Relaxed crystal structures

ZrP2O7 (Pnnm), relaxed in r2SCAN+rVV10:
{"group": "Pnnm", "cell": {"a": 6.783, "b": 8.469, "c": 5.432}, "sites": [["Zr", "2a", 0, 0, 0], ["P", "4g", 0.1889, 0.3931, 0], ["O", "2c", 0, 0.5, 0], ["O", "4g", 0.119, 0.2241, 0], ["O", "8h", 0.1981, 0.933, 0.2689]]}

AgPtPS2 (Cmc21), relaxed in r2SCAN+rVV10:
{"group": "Cmc2_1", "cell": {"a": 3.669, "b": 17.263, "c": 5.738}, "sites": [["Ag", "4a", 0, 0.0346, 0], ["Pt", "4a", 0, 0.311, 0.0114], ["P", "4a", 0, 0.2685, 0.4052], ["S", "4a", 0, 0.101, 0.6074], ["S", "4a", 0, 0.365, 0.6266]]}

CuPtPS2 (Cmc21), relaxed in r2SCAN+rVV10:
{"group": "Cmc2_1", "cell": {"a": 3.67, "b": 15.649, "c": 5.72}, "sites": [["Cu", "4a", 0, 0.0501, 0], ["Pt", "4a", 0, 0.3178, 0.0166], ["P", "4a", 0, 0.2687, 0.4088], ["S", "4a", 0, 0.0844, 0.6211], ["S", "4a", 0, 0.3788, 0.6281]]}

FeP4 (C2221), relaxed in r2SCAN+rVV10:
{"group": "C222_1", "cell": {"a": 4.979, "b": 10.176, "c": 5.513}, "sites": [["Fe", "4b", 0, 0.1738, 0.25], ["P", "8c", 0.1803, 0.1824, 0.6335], ["P", "8c", 0.2116, 0.4812, 0.6977]]}

CuPtPSe2 (Cmc21), relaxed in r2SCAN+rVV10:
{"group": "Cmc2_1", "cell": {"a": 3.79, "b": 16.341, "c": 5.917}, "sites": [["Cu", "4a", 0, 0.0489, 0], ["Pt", "4a", 0, 0.3135, 0.0151], ["P", "4a", 0, 0.2658, 0.3985], ["Se", "4a", 0, 0.0871, 0.6199], ["Se", "4a", 0, 0.3793, 0.6295]]}

CaPd2PH (Cmcm), relaxed in r2SCAN+rVV10:
{"group": "Cmcm", "cell": {"a": 3.873, "b": 10.659, "c": 7.047}, "sites": [["Ca", "4c", 0, 0.4521, 0.25], ["Pd", "8f", 0, 0.1634, 0.0531], ["P", "4c", 0, 0.7319, 0.25], ["H", "4a", 0, 0, 0]]}

P4S6 (P21/m), relaxed in r2SCAN+rVV10:
{"group": "P2_1/m", "cell": {"a": 6.768, "b": 9.449, "c": 7.808, "beta": 110.16}, "sites": [["P", "2e", 0.1837, 0.25, 0.3825], ["P", "2e", 0.7235, 0.25, 0.508], ["P", "4f", 0.2721, 0.562, 0.8879], ["S", "2e", 0.0568, 0.25, 0.5944], ["S", "2e", 0.623, 0.25, 0.959], ["S", "4f", 0.0617, 0.0719, 0.2152], ["S", "4f", 0.3797, 0.5702, 0.6634]]}
